Relaxed structures: amorphous SiO2/HfO2 with an oxide layer of 75% Gd and 25% Al

Each slab has the added oxide between SiO2 below and HfO2 above. Learned potentials melted, quenched and relaxed it. DFT then relaxed only its middle, for up to 12 steps.

A slab (Al2Gd6Hf24O108Si24), relaxed in r2SCAN:
164
Lattice="10.5 0 0 0 10.5 0 0 0 29" pbc="T T F"
O 10.41 6.859 5.349
O 7.79 6.24 5.359
O 4.939 6.402 5.411
O 6.233 4.165 5.584
O 9.533 4.225 5.689
O 2.525 7.428 5.734
O 0.733 9.463 5.72
O 2.498 0.951 5.899
Si 6.339 5.727 5.914
Si 9.263 5.832 5.941
O 10.414 1.648 6.005
O 7.831 2.153 5.981
O 5.089 1.95 6.143
Si 0.988 7.881 6.069
Si 1.001 0.464 6.347
Si 9.294 2.764 6.415
Si 6.422 2.822 6.452
Si 3.802 6.824 6.526
Si 3.625 1.691 6.811
O 2.949 3.075 7.297
O 6.349 5.993 7.521
O 4.55 7.909 7.491
O 3.467 5.588 7.559
O 9.305 6.053 7.566
O 0.857 7.606 7.672
O 1.061 4.887 7.908
O 0.977 0.293 7.953
O 3.947 0.714 8.044
O 9.174 3.035 8.038
O 6.599 3.22 8.038
O 7.126 8.416 7.996
Si 2.572 4.368 8.171
Si 5.906 7.375 8.226
Si 0.24 6.236 8.302
O 9.079 9.995 8.684
O 6.504 0.295 8.789
Si 7.905 3.385 9.016
Si 7.565 9.588 9.015
Si 0.021 0.249 9.266
Si 4.966 0.521 9.271
O 2.269 3.801 9.704
O 0.268 1.781 9.823
O 7.977 4.776 9.807
O 5.621 7.222 9.847
O 0.309 6.372 9.911
O 7.852 2.216 10.147
O 4.768 1.828 10.166
O 4.697 9.694 10.198
Si 0.962 3.099 10.498
O 2.77 6.973 10.546
O 0.474 9.853 10.549
O 7.288 9.102 10.56
Si 5.741 8.606 10.783
O 10.251 4.115 10.873
Si 8.799 4.802 11.239
Si 1.358 6.591 11.181
Si 4.886 2.352 11.692
O 4.827 3.933 11.68
Gd 4.361 6.009 11.669
Si 7.764 2.226 11.761
O 1.614 2.728 11.904
O 8.633 6.233 11.868
O 0.471 7.682 12.027
Si 0.799 9.273 12.028
O 8.863 1.191 12.311
O 6.305 1.742 12.275
O 8.09 3.723 12.262
O 5.451 8.135 12.276
O 1.869 5.594 12.453
O 3.787 1.579 12.618
O 2.2 9.533 12.723
Si 2.417 2.243 13.194
O 10.147 9.659 13.213
Gd 8.522 7.556 13.524
Si 8.914 0.205 13.583
O 7.622 9.747 13.686
O 4.311 6.013 13.877
O 1.309 1.403 14.036
Gd 5.421 9.484 14.135
O 2.884 3.4 14.248
Hf 2.456 5.343 14.381
O 8.813 5.682 14.79
Gd 1.808 9.932 14.859
O 3.827 0.218 14.993
O 9.188 1.001 14.957
O 6.597 7.624 15.028
O 1.515 7.184 15.135
Al 5.118 6.509 15.392
O 0.83 4.66 15.49
O 4.162 8.168 15.571
O 6.102 1.516 15.692
O 9.379 8.055 15.651
Gd 0.355 2.491 15.795
Al 7.846 4.857 16.007
Hf 10.349 6.322 16.05
O 6.152 5.22 16.198
O 8.596 3.318 16.276
Hf 4.254 1.479 16.446
O 3.613 5.753 16.36
Hf 7.848 1.49 16.576
O 2.152 1.462 16.68
Hf 2.705 7.573 16.816
Hf 7.673 7.992 16.79
O 7.777 9.928 17.017
O 1.8 9.347 17.152
O 8.578 5.954 17.338
O 10.111 1.07 17.512
O 1.044 6.577 17.71
O 4.712 0.193 17.916
O 5.876 7.576 17.857
O 4.662 2.852 18.047
Gd 4.917 5.104 18.258
Hf 1.281 0.413 18.357
O 7.616 1.508 18.531
O 8.52 8.119 18.678
O 3.339 7.452 18.781
Hf 8.434 10.278 18.976
Hf 4.905 8.876 19.058
O 2.453 1.789 19.282
Hf 8.442 6.268 19.399
Hf 4.277 1.532 19.521
O 6.773 5.194 19.608
Hf 1.685 6.396 19.58
O 3.01 4.976 19.664
O 10.323 10.07 19.669
O 10.245 5.545 19.771
O 6.585 9.74 19.757
O 3.331 9.978 19.771
O 1.424 3.104 21.318
O 4.921 3.103 21.318
O 8.422 3.104 21.32
O 1.42 8.354 21.32
O 4.923 8.354 21.322
O 8.422 8.354 21.322
O 1.424 0.379 21.514
O 4.925 0.378 21.514
O 8.422 0.378 21.519
O 1.426 5.629 21.511
O 4.922 5.629 21.515
O 8.423 5.627 21.518
Hf 3.173 4.515 21.803
Hf 6.672 4.516 21.803
Hf 10.174 4.515 21.802
Hf 3.173 9.766 21.803
Hf 6.673 9.765 21.808
Hf 10.173 9.764 21.806
Hf 4.924 1.85 22.902
Hf 1.424 1.851 22.901
Hf 8.423 1.85 22.903
Hf 1.425 7.099 22.902
Hf 4.923 7.1 22.904
Hf 8.424 7.1 22.904
O 3.174 0.703 23.328
O 6.672 0.702 23.333
O 10.174 0.702 23.329
O 3.173 3.143 23.275
O 6.669 3.142 23.274
O 10.174 3.141 23.273
O 10.176 5.95 23.327
O 3.174 5.952 23.331
O 6.671 5.953 23.328
O 3.169 8.393 23.273
O 6.672 8.392 23.279
O 10.173 8.39 23.276

A slab (Al2Gd6Hf24O108Si24), relaxed in r2SCAN:
164
Lattice="10.5 0 0 0 10.5 0 0 0 29" pbc="T T F"
O 7.074 5.351 5.236
O 8.519 3.264 5.307
O 4.987 6.878 5.396
O 9.658 9.838 5.427
O 0.181 1.954 5.575
O 0.359 4.674 5.587
O 10.15 7.222 5.598
O 5.812 2.971 5.674
O 3.707 4.437 5.71
O 2.232 6.563 5.665
O 7.643 7.976 5.676
Si 7.146 3.866 5.904
Si 6.57 6.749 5.886
Si 9.993 3.36 5.998
Si 3.713 6.039 6.058
Si 9.18 8.419 6.103
Si 0.029 0.477 6.226
Si 0.732 6.16 6.167
O 3.584 1.677 6.319
Si 4.358 3.107 6.407
O 1.559 10.446 6.435
Si 2.772 0.63 7.277
O 7.267 3.893 7.529
O 6.54 6.491 7.474
O 9.819 3.483 7.609
O 9.779 0.637 7.671
O 3.912 6.239 7.662
O 9.44 8.628 7.722
O 0.684 6.24 7.797
O 3.672 9.899 7.879
O 4.418 3.445 7.978
O 2.139 1.494 8.505
Si 8.556 4.02 8.484
Si 5.299 6.483 8.486
Si 9.726 9.904 8.747
O 8.817 5.601 8.807
O 5.168 7.984 9.071
Si 10.398 5.899 9.188
Si 4.361 9.371 9.278
Si 4.815 3.806 9.478
O 0.695 10.009 9.475
O 5.403 5.308 9.617
O 8.56 9.975 9.818
O 4.999 0.252 9.942
Si 1.365 0.953 9.853
O 8.486 3.201 9.854
O 0.315 4.511 9.981
O 0.165 7.096 10.207
O 0.208 1.924 10.362
Si 9.934 3.282 10.648
O 3.463 9.13 10.652
O 4.622 3.041 10.787
O 2.485 0.978 11.005
O 7.234 8.046 11.093
Si 3.869 0.168 11.193
Si 8.229 9.288 11.28
Si 10.489 7.384 11.812
O 9.65 8.739 11.908
O 9.586 3.522 12.182
O 7.696 10.398 12.287
Gd 6.039 6.813 12.354
O 9.611 6.165 12.473
O 4.459 0.583 12.623
O 1.388 7.467 12.568
O 6.417 4.681 12.825
O 3.98 6.736 12.79
Gd 5.024 2.96 13.18
Si 9.868 4.735 13.227
Si 2.74 7.517 13.478
O 0.919 4.656 13.639
O 3.071 9.058 13.787
O 5.922 8.941 13.926
O 6.533 1.654 14.116
Al 4.428 10.049 14.088
Hf 7.727 10.482 14.273
O 9.589 0.006 14.507
O 3.345 3.901 14.497
O 8.839 4.64 14.47
Al 7.11 4.79 14.455
O 1.254 2.185 14.684
Si 1.732 3.694 14.738
O 6.562 6.53 14.727
O 2.495 6.749 14.903
O 5.916 3.861 15.342
Si 6.244 8.055 15.309
O 4.63 0.454 15.567
Gd 4.324 5.69 15.807
O 7.502 8.898 15.864
Gd 10.178 1.444 15.999
O 1.18 4.362 16.132
O 4.894 7.919 16.149
O 7.831 1.011 16.218
Hf 6.018 1.798 16.183
Gd 0.813 6.578 16.298
O 1.829 7.977 17.656
O 6.011 0.356 17.848
O 5.506 2.814 17.838
O 9.795 2.817 17.752
O 5.343 5.56 17.799
O 10.052 5.662 17.818
O 9.698 0.216 17.914
O 2.582 5.477 17.902
Gd 4.175 9.465 17.875
Hf 7.787 9.712 17.939
O 2.203 0.103 18.022
O 2.529 2.88 18.06
Hf 0.786 4.016 18.276
O 9.312 8.254 18.261
O 6.54 8.272 18.49
Hf 4.103 4.043 18.585
Hf 0.618 9.361 18.587
Hf 5.842 6.686 19.413
O 4.068 7.859 19.373
Hf 5.961 1.592 19.549
Hf 9.408 1.686 19.496
Hf 9.554 6.633 19.491
Hf 2.412 6.795 19.508
Hf 2.456 1.455 19.564
O 7.672 2.599 19.649
O 7.786 0.059 19.826
O 0.709 2.668 19.825
O 4.196 0.186 19.893
O 7.701 5.902 19.874
O 4.22 2.693 20.023
O 0.744 5.343 19.966
O 0.729 7.905 19.964
O 0.696 0.178 20.074
O 4.134 5.425 20.06
O 2.446 1.33 21.633
O 5.951 1.326 21.633
O 9.449 1.329 21.636
O 2.446 6.58 21.635
O 5.95 6.577 21.63
O 9.451 6.578 21.63
O 5.949 4.049 21.823
O 9.45 4.05 21.832
O 2.449 4.051 21.829
O 2.448 9.302 21.832
O 5.95 9.299 21.826
O 9.448 9.301 21.827
Hf 0.7 5.166 22.118
Hf 4.199 5.165 22.114
Hf 7.7 5.164 22.113
Hf 0.697 10.416 22.119
Hf 4.2 10.414 22.115
Hf 7.699 10.416 22.117
Hf 2.449 2.578 23.219
Hf 5.949 2.579 23.216
Hf 9.448 2.578 23.222
Hf 2.448 7.829 23.22
Hf 5.95 7.827 23.216
Hf 9.448 7.827 23.216
O 0.699 1.284 23.593
O 4.198 1.282 23.587
O 7.699 1.284 23.592
O 0.699 3.726 23.646
O 4.2 3.724 23.641
O 7.695 3.726 23.643
O 0.697 6.533 23.593
O 4.201 6.531 23.588
O 7.7 6.533 23.586
O 0.696 8.976 23.644
O 4.2 8.973 23.642
O 7.698 8.975 23.643

A slab (Al2Gd6Hf24O108Si24), relaxed in r2SCAN:
164
Lattice="10.5 0 0 0 10.5 0 0 0 29" pbc="T T F"
O 1.726 0.815 5.274
O 8.563 4.352 5.328
O 8.873 7.211 5.407
O 9.904 9.843 5.395
O 4.494 1.259 5.473
O 7.326 1.817 5.598
O 9.898 2.016 5.633
O 2.766 3.223 5.655
Si 0.227 0.651 5.936
O 5.592 3.574 5.879
O 6.58 5.995 5.937
Si 2.967 1.622 5.966
Si 8.563 2.838 6.014
Si 8.208 5.837 5.984
Si 5.797 2.002 6.141
O 1.761 5.754 6.16
Si 9.53 8.482 6.223
Si 2.728 4.519 6.609
Si 5.654 4.928 6.745
O 0.451 7.987 6.777
O 4.114 5.325 6.87
Si 1.43 6.865 7.311
O 8.553 8.902 7.436
O 0.432 0.506 7.552
O 2.876 1.287 7.561
O 8.455 3.114 7.627
O 8.64 5.703 7.555
O 5.712 1.647 7.712
O 2.737 7.598 7.941
O 2.188 3.916 8.024
O 6.353 4.644 8.191
Si 7.969 4.474 8.401
Si 1.719 0.686 8.536
O 0.811 6.047 8.563
Si 8.082 9.222 8.934
O 6.681 10.021 8.854
Si 6.094 0.987 9.082
O 2.143 9.772 9.168
Si 1.736 4.87 9.296
Si 3.448 7.104 9.34
O 5.022 7.435 9.313
O 3.171 5.546 9.671
O 7.577 7.871 9.714
O 1.408 1.619 9.773
O 7.212 1.882 9.828
O 4.779 0.764 9.96
O 8.194 4.412 9.999
O 9.075 9.977 10.041
Si 6.13 7.718 10.474
O 1.008 4.309 10.633
O 2.761 7.82 10.634
Si 2.183 9.304 10.705
Si 7.885 2.946 10.787
O 9.341 2.714 11.344
O 5.665 9.087 11.296
O 0.762 9.493 11.41
Si 4.777 10.45 11.366
O 6.231 6.559 11.569
Si 9.698 9.833 11.555
O 3.186 10.174 11.646
Gd 1.167 2.266 11.695
O 6.835 3.298 11.978
Gd 9.719 4.985 12.073
O 0.366 6.726 12.388
O 8.978 8.667 12.395
O 5.232 0.963 12.492
O 9.833 0.648 12.593
Si 9.872 7.589 13.333
O 2.578 2.21 13.506
Si 6.723 3.019 13.571
O 10.345 3.121 13.62
O 8.725 6.44 13.645
Gd 6.528 6.641 13.635
Al 4.105 1.369 13.769
Si 9.473 1.712 13.831
O 7.872 1.943 14
O 6.887 4.443 14.281
O 5.299 2.613 14.351
O 10.488 8.381 14.56
O 4.253 10.485 14.764
O 4.958 5.964 15.024
O 10.029 1.127 15.243
Gd 1.432 3.001 15.465
O 5.622 8.341 15.553
Hf 5.11 4.125 15.772
Gd 0.971 9.803 15.849
Si 4.405 9.392 15.887
O 3.087 4.415 15.999
O 2.979 8.576 16.099
O 2.283 1.19 16.151
Al 5.618 6.783 16.483
O 6.477 5.137 16.859
Gd 8.636 1.294 17.357
O 9.766 3.394 17.41
O 4.508 10.024 17.447
O 9.878 9.7 17.492
O 4.495 3.072 17.573
O 4.281 6.562 17.678
O 9.275 6.558 17.842
O 6.698 7.334 17.771
O 7.202 2.928 17.863
O 1.863 3.088 17.892
O 1.756 6.541 17.932
O 7.248 10.076 17.851
Hf 3.024 1.331 18.044
Hf 8.294 4.71 18.012
O 1.93 10 18.031
Hf 3.023 4.832 18.111
Hf 3.012 8.212 18.199
Hf 8.364 8.392 18.236
O 9.859 1.302 19.183
Hf 5.775 2.973 19.283
Hf 0.382 3.087 19.305
Hf 5.83 10.126 19.292
O 4.557 1.265 19.364
Hf 0.294 6.516 19.365
Hf 5.656 6.59 19.385
Hf 0.428 10.052 19.378
O 4.526 4.807 19.473
O 4.539 8.356 19.504
O 9.711 4.745 19.575
O 7.062 4.921 19.684
O 9.773 8.339 19.68
O 1.813 1.34 19.767
O 1.745 4.803 19.776
O 1.758 8.266 19.819
O 6.979 1.3 19.862
O 7.095 8.372 19.88
O 0.627 3.073 21.441
O 5.877 3.073 21.447
O 0.625 6.574 21.442
O 5.874 6.576 21.447
O 0.624 10.073 21.442
O 5.873 10.074 21.448
O 3.155 3.074 21.64
O 8.404 3.075 21.644
O 3.153 6.574 21.641
O 8.402 6.577 21.645
O 3.152 10.074 21.641
O 8.401 10.075 21.644
Hf 2.041 1.324 21.925
Hf 7.291 1.325 21.932
Hf 2.042 4.822 21.925
Hf 7.292 4.825 21.931
Hf 2.04 8.324 21.925
Hf 7.289 8.325 21.934
Hf 4.627 3.073 23.031
Hf 9.879 3.074 23.029
Hf 4.625 6.573 23.031
Hf 9.878 6.574 23.028
Hf 4.624 10.073 23.032
Hf 9.878 10.074 23.028
O 0.673 1.325 23.396
O 5.921 1.323 23.404
O 0.673 4.822 23.396
O 5.922 4.823 23.401
O 0.673 8.325 23.399
O 5.921 8.324 23.406
O 3.48 1.325 23.454
O 8.732 1.325 23.457
O 3.481 4.824 23.455
O 8.734 4.827 23.456
O 3.48 8.324 23.453
O 8.733 8.326 23.457

A slab (Al2Gd6Hf24O108Si24), relaxed in r2SCAN:
164
Lattice="10.5 0 0 0 10.5 0 0 0 29" pbc="T T F"
O 9.453 1.031 5.32
O 2.692 1.472 5.333
O 0.976 9.902 5.312
O 9.105 8.671 5.519
O 3.424 9.337 5.505
O 3.265 4.152 5.555
O 4.354 6.725 5.579
O 8.498 3.562 5.702
Si 9.963 10.041 5.832
Si 2.359 10.477 5.928
O 0.69 3.065 5.951
O 5.934 4.643 5.99
O 8.193 6.123 6.046
Si 9.647 2.476 6.115
Si 2.338 2.895 6.083
Si 4.397 5.188 6.193
Si 4.208 8.184 6.325
Si 7.524 4.675 6.43
O 5.645 8.907 6.604
Si 8.807 7.499 6.652
O 10.143 7.243 7.515
O 9.979 10.101 7.454
O 2.252 0.192 7.56
O 2.799 2.696 7.639
O 9.347 2.107 7.678
O 3.351 7.867 7.679
O 7.481 0.161 7.806
O 3.961 5.355 7.762
O 7.769 8.031 7.759
Si 6.704 9.219 7.789
O 7.533 4.379 8.017
Si 9.003 0.622 8.236
Si 2.952 1.328 8.504
Si 3.072 6.487 8.514
O 1.5 6.109 8.647
O 4.458 0.77 8.768
Si 0.011 6.697 8.985
O 5.987 9.147 9.225
O 9.197 5.831 9.416
Si 7.763 5.035 9.511
O 9.619 0.689 9.763
O 1.919 1.419 9.752
Si 4.979 10.203 9.873
O 6.403 5.865 10.04
O 3.767 6.501 9.967
O 0.288 7.741 10.166
O 3.745 9.337 10.445
Si 0.584 0.892 10.543
O 8.048 3.867 10.606
Si 5.014 6.074 10.913
O 5.716 0.487 11.1
O 0.945 9.987 11.196
Si 0.721 8.438 11.557
O 0.368 1.937 11.743
O 4.65 4.715 11.727
Si 3.711 8.568 11.884
O 4.876 7.38 11.988
Si 8.514 4.251 12.136
O 2.223 7.98 12.098
O 4.001 2.119 12.25
O 10.143 4.22 12.325
O 2.208 3.894 12.415
O 8.072 5.786 12.401
Si 4.904 0.815 12.489
Si 0.793 3.154 12.749
Si 3.803 3.696 12.707
O 10.101 8.193 12.667
O 4.164 9.853 12.865
O 7.772 3.246 13.183
Gd 8.155 1.106 13.432
O 5.885 0.992 13.734
O 10.104 0.268 13.861
Al 8.138 5.953 14.097
O 4.257 3.954 14.229
O 0.836 2.661 14.303
Hf 9.624 8.944 14.482
O 7.673 9.634 14.645
O 9.284 4.8 14.81
O 6.604 5.743 14.888
O 3.55 8.212 14.875
O 0.866 7.791 15.031
Gd 5.472 9.689 15.093
Gd 4.414 6.187 15.221
O 8.687 7.237 15.187
O 1.948 10.249 15.208
O 2.264 5.265 15.442
Hf 0.406 5.816 15.403
O 8.435 1.647 15.535
Hf 0.512 1.105 15.631
Si 2.158 8.696 15.557
Gd 7.326 3.607 15.751
O 5.717 7.794 16.32
O 9.958 9.863 16.265
Gd 3.39 3.461 16.402
Al 7.322 7.024 16.378
O 5.526 2.643 16.66
O 2.116 1.763 16.945
O 6.127 0.071 17.025
Hf 8.27 0.183 17.026
O 2.193 8.403 17.149
O 7.557 5.462 17.212
O 10.485 5.586 17.211
O 4.642 5.237 17.265
O 10.171 1.576 17.485
O 7.825 8.44 17.56
O 7.75 1.933 18.157
O 2.31 4.819 18.347
Hf 5.775 1.765 18.458
Gd 5.46 8.784 18.473
O 3.607 10.262 18.739
O 3.935 2.712 18.827
Hf 2.38 1.458 18.904
Hf 0.431 5.155 19.007
O 9.009 10.291 19.029
Hf 4.003 5.247 19.077
Hf 7.655 5.171 19.126
Hf 2.302 8.63 19.081
O 9.187 3.908 19.211
O 3.875 7.265 19.185
Hf 9.511 1.876 19.258
O 9.261 6.537 19.364
Hf 8.566 8.358 19.386
O 6.234 3.716 19.548
O 6.244 0.003 19.637
O 0.947 3.013 19.591
O 6.68 7.048 19.598
O 1.178 10.397 19.625
O 1.181 7.009 19.651
O 2.491 1.685 21.23
O 7.742 1.684 21.231
O 2.491 5.179 21.227
O 7.741 5.181 21.232
O 2.49 8.684 21.225
O 7.739 8.682 21.23
O 5.213 1.68 21.419
O 10.463 1.687 21.426
O 5.213 5.177 21.424
O 10.462 5.183 21.423
O 5.212 8.678 21.422
O 10.462 8.684 21.425
Hf 1.081 3.435 21.714
Hf 6.331 3.429 21.712
Hf 1.076 6.933 21.709
Hf 6.327 6.929 21.713
Hf 1.078 10.435 21.712
Hf 6.329 10.43 21.712
Hf 3.745 1.679 22.813
Hf 8.994 1.684 22.817
Hf 3.742 5.176 22.813
Hf 8.993 5.181 22.816
Hf 3.74 8.678 22.81
Hf 8.99 8.682 22.815
O 2.45 3.433 23.189
O 4.892 3.425 23.238
O 7.699 3.432 23.189
O 10.142 3.435 23.242
O 2.446 6.934 23.18
O 4.887 6.927 23.237
O 7.696 6.935 23.188
O 10.138 6.931 23.238
O 2.447 10.43 23.184
O 4.889 10.429 23.234
O 7.697 10.432 23.187
O 10.139 10.434 23.237

A slab (Al2Gd6Hf24O108Si24), relaxed in r2SCAN:
164
Lattice="10.5 0 0 0 10.5 0 0 0 29" pbc="T T F"
O 9.097 1.572 5.368
O 8.231 4.339 5.457
O 7.171 6.848 5.458
O 8.261 9.441 5.514
O 0.413 10.182 5.758
Si 9.341 0.075 6.019
O 5.529 4.785 6.129
Si 7.1 5.345 6.139
Si 7.196 8.347 6.146
O 3.192 10.084 6.109
Si 8.939 3.014 6.16
O 5.653 8.899 6.164
O 5.599 0.946 6.343
O 2.897 3.779 6.582
O 10.487 3.394 6.671
Si 4.717 10.113 6.729
Si 1.708 10.411 6.741
O 1.726 1.472 7.18
O 7.702 2.66 7.184
Si 1.526 3.075 7.245
Si 4.393 4.19 7.187
Si 6.295 1.896 7.481
O 9.164 0.213 7.637
O 7.541 5.536 7.698
O 7.702 8.119 7.676
O 5.116 2.912 7.883
O 1.435 9.415 7.998
O 4.487 10.1 8.338
O 4.138 5.215 8.42
Si 7.386 6.855 8.642
O 6.744 0.899 8.672
O 1.603 3.578 8.778
Si 8.28 0.438 8.958
O 5.848 6.997 9.141
O 9.117 1.741 9.461
Si 1.4 9.184 9.6
Si 4.893 5.803 9.721
O 8.554 6.744 9.762
O 0.57 7.846 9.808
Si 4.158 10.337 9.913
O 8.03 9.816 10.133
Si 1.055 3.976 10.24
O 0.448 5.447 10.217
O 2.939 9.245 10.221
O 3.51 1.312 10.265
O 0.546 10.303 10.425
O 5.823 4.73 10.525
Si 10.059 6.772 10.487
O 3.814 6.408 10.807
Si 8.835 2.292 10.946
O 5.44 10.153 10.877
O 10.452 3.098 11.011
O 2.42 3.68 11.121
O 7.313 1.545 11.185
O 8.251 3.814 11.284
Si 7.005 10.467 11.322
Si 2.886 2.17 11.502
Si 6.804 4.331 11.765
Si 0.406 0.391 11.906
O 9.715 7.046 12.01
O 9.538 1.264 12.13
Si 4.189 7.252 12.134
O 1.63 1.404 12.165
O 5.652 7.735 12.19
O 6.229 3.163 12.716
O 3.848 2.26 12.769
O 7.032 5.523 12.821
Gd 7.814 7.666 12.841
O 7.424 9.879 12.764
O 0.527 9.846 13.146
O 3.198 7.384 13.343
Gd 10.158 3.22 13.509
Si 5.095 2.624 13.678
O 1.351 3.675 14.526
Si 0.78 0.035 14.632
O 5.443 1.302 14.559
O 10.271 1.313 14.697
O 4.853 3.816 14.744
O 8.247 3.227 14.83
O 2.371 0.237 14.872
Gd 6.857 4.938 15
O 7.966 6.93 14.954
Gd 8.049 1.022 15.238
Al 3.953 0.721 15.464
Gd 3.226 7.864 15.55
Gd 2.873 4.43 15.674
O 0.183 9.529 15.749
O 4.806 6.277 15.892
O 4.561 9.677 15.958
O 1.658 6.285 16.071
O 7.438 9.607 16.197
Al 8.11 8.018 16.252
O 3.865 1.839 16.837
O 9.23 1.157 17.374
O 9.493 7.789 17.363
O 6.702 4.431 17.488
O 9.56 4.517 17.515
O 6.489 1.074 17.561
O 1.538 4.222 17.602
Hf 0.409 6.165 17.621
O 6.893 7.643 17.566
O 1.607 8.211 17.632
Hf 5.725 9.531 17.561
O 1.282 0.994 17.67
O 4.179 4.436 17.664
O 4.369 7.956 17.799
Hf 0.234 9.728 17.756
Hf 0.063 2.722 17.94
Hf 5.335 2.758 17.938
Hf 5.311 6.149 17.893
O 4.084 10.137 18.833
Hf 7.976 0.967 19.026
Hf 2.724 0.995 19.101
Hf 8.107 4.524 19.063
Hf 2.866 8.028 19.147
O 9.218 9.696 19.122
Hf 2.805 4.433 19.169
Hf 8.19 7.866 19.188
O 3.935 2.653 19.401
O 9.156 2.725 19.353
O 3.905 6.178 19.397
O 9.237 6.199 19.353
O 1.445 6.251 19.397
O 6.662 2.72 19.546
O 6.731 9.666 19.463
O 1.355 2.739 19.589
O 6.684 6.159 19.57
O 1.506 9.751 19.591
O 2.567 0.963 21.201
O 7.819 0.971 21.208
O 2.569 4.467 21.203
O 7.819 4.461 21.208
O 2.569 7.965 21.206
O 7.818 7.965 21.207
O 0.04 0.965 21.397
O 5.291 0.967 21.397
O 0.041 4.467 21.399
O 5.291 4.464 21.401
O 0.04 7.966 21.401
O 5.292 7.965 21.402
Hf 1.156 2.716 21.683
Hf 6.409 2.715 21.693
Hf 1.157 6.216 21.689
Hf 6.406 6.214 21.691
Hf 1.156 9.716 21.687
Hf 6.406 9.717 21.689
Hf 3.819 0.964 22.787
Hf 9.072 0.965 22.791
Hf 3.819 4.463 22.789
Hf 9.072 4.464 22.792
Hf 3.82 7.964 22.79
Hf 9.071 7.965 22.791
O 2.526 2.716 23.157
O 4.967 2.713 23.215
O 7.777 2.718 23.171
O 10.22 2.714 23.212
O 2.526 6.216 23.164
O 4.967 6.214 23.215
O 7.777 6.217 23.164
O 10.218 6.215 23.215
O 2.526 9.719 23.162
O 4.966 9.715 23.212
O 7.776 9.719 23.162
O 10.218 9.716 23.215

A slab (Al2Gd6Hf24O108Si24), relaxed in r2SCAN:
164
Lattice="10.5 0 0 0 10.5 0 0 0 29" pbc="T T F"
O 8.393 4.509 5.067
O 8.244 7.063 5.057
O 7.973 9.884 5.141
O 0.347 5.81 5.278
O 7.394 2.097 5.409
O 5.726 4.216 5.542
O 3.001 4.612 5.571
Si 9.213 5.822 5.593
O 9.852 1.128 5.745
Si 7.237 3.66 5.846
Si 8.248 0.815 5.918
Si 8.273 8.459 5.898
O 0.649 3.451 5.989
Si 1.443 4.853 6.081
O 4.195 2.248 6.178
Si 4.308 3.884 6.265
O 9.821 8.393 6.335
Si 0.405 1.994 6.625
O 1.873 1.411 6.876
O 1.326 9.439 7.145
O 9.158 5.789 7.22
Si 3.43 1.327 7.266
O 7.431 8.527 7.314
O 3.8 10.243 7.37
O 7.784 0.582 7.471
O 7.485 3.846 7.458
O 1.698 5.361 7.612
Si 0.031 8.687 7.738
O 4.382 4.26 7.869
O 3.086 7.684 7.932
O 10.147 2.132 8.021
Si 2.68 9.255 7.993
Si 8.338 4.94 8.316
Si 7.905 9.722 8.352
Si 1.965 6.646 8.551
O 0.535 7.417 8.608
O 3.798 1.893 8.738
O 9.495 9.501 8.682
Si 4.387 3.333 9.241
O 7.38 5.855 9.273
O 9.322 4.173 9.361
Si 9.9 2.665 9.506
O 2.224 9.579 9.518
O 7.018 9.655 9.652
O 2.366 6.322 10.037
O 5.779 3.115 10.091
O 8.845 1.651 10.2
O 3.485 4.097 10.351
O 0.699 2.64 10.49
O 5.017 6.288 10.495
Si 6.636 6.184 10.672
Si 3.547 5.646 10.871
Si 1.959 9.364 11.108
Si 7.152 9.25 11.21
O 7.201 7.601 11.298
O 1.35 0.288 11.59
Si 6.174 3.355 11.682
O 1.084 8.152 11.704
O 3.43 9.013 11.681
Si 8.54 1.302 11.756
O 6.764 4.931 11.765
Si 0.923 1.802 11.879
O 5.853 9.863 11.864
O 8.345 10.182 11.861
O 7.279 2.248 12.141
O 3.206 5.949 12.414
O 9.9 1.756 12.626
O 4.916 3.302 12.703
Si 4.495 9.657 12.685
O 1.942 2.531 12.881
O 4.006 0.56 13.212
Al 3.64 2.226 13.368
Hf 1.524 7.143 13.367
O 4.862 8.531 13.806
O 10.102 7 13.92
Gd 5.036 6.06 14.023
O 2.095 8.611 14.417
O 7.282 7.487 14.627
O 2.979 6.221 14.885
O 8.159 3.286 15.029
Si 8.912 7.437 14.955
O 3.637 2.365 15.098
Gd 10.13 2.793 15.129
Al 5.97 8.826 15.188
O 7.003 10.239 15.249
O 5.357 4.735 15.721
O 9.321 8.801 15.734
O 0.738 4.62 15.965
O 5.129 7.371 16.003
Hf 3.131 8.012 16.01
O 8.907 6.251 16.109
Gd 6.455 2.841 16.212
O 4.584 9.763 16.31
Gd 3.014 4.25 16.366
Hf 3.254 0.962 16.618
O 9.456 1.294 16.633
Hf 8.3 10.202 16.693
O 1.646 2.087 16.894
O 2.106 9.656 16.978
Gd 6.777 6.186 17.101
O 1.858 6.912 17.204
Hf 10.496 5.926 17.302
O 4.286 2.549 17.426
O 6.555 0.771 17.668
O 7.088 8.531 17.795
O 7.207 4.138 17.86
O 10.354 7.918 18.326
Hf 5.239 9.541 18.355
O 10.262 4.353 18.503
O 3.826 8.07 18.484
Gd 0.259 1.81 18.595
O 3.536 4.617 18.615
Hf 1.681 8.635 18.629
O 3.835 0.521 18.673
O 8.543 6.284 18.652
O 8.742 10.249 18.936
Hf 8.604 8.202 19.293
O 8.733 2.446 19.356
Hf 3.828 2.54 19.37
Hf 8.473 4.418 19.415
Hf 7.265 1.167 19.465
O 0.991 10.276 19.624
Hf 3.883 6.207 19.652
O 5.767 6.469 19.689
O 5.822 2.72 19.87
O 1.896 2.645 19.99
O 2.025 7.081 20.051
O 6.176 9.995 20.119
O 7.817 7.435 20.965
O 10.081 8.37 21.051
O 9.587 4.331 21.271
O 4.475 4.767 21.445
Hf 0.4 10.297 21.519
O 4.493 1.387 21.605
O 7.106 1.385 21.554
O 9.813 1.49 21.582
O 7.003 4.832 21.563
O 4.543 8.237 21.569
O 1.721 4.86 21.788
Hf 1.052 6.856 21.77
Hf 5.983 3.114 21.94
Hf 0.651 3.058 22.047
Hf 6.089 6.647 21.97
O 1.793 1.201 22.112
O 1.815 8.805 22.318
Hf 5.89 10.326 22.283
Hf 8.664 8.069 22.642
O 6.688 8.595 22.772
Hf 8.575 4.76 22.966
O 9.968 6.493 22.978
Hf 8.443 1.447 23.119
Hf 3.269 4.863 23.09
O 9.403 9.968 23.081
Hf 3.509 8.209 23.227
Hf 3.368 1.583 23.251
O 7.337 3.199 23.449
O 4.616 3.184 23.481
O 7.538 6.434 23.468
O 4.694 6.475 23.489
O 2.239 6.618 23.531
O 9.812 3.117 23.6
O 2.138 3.193 23.653
O 4.07 10.164 23.676
O 6.827 0.504 23.858
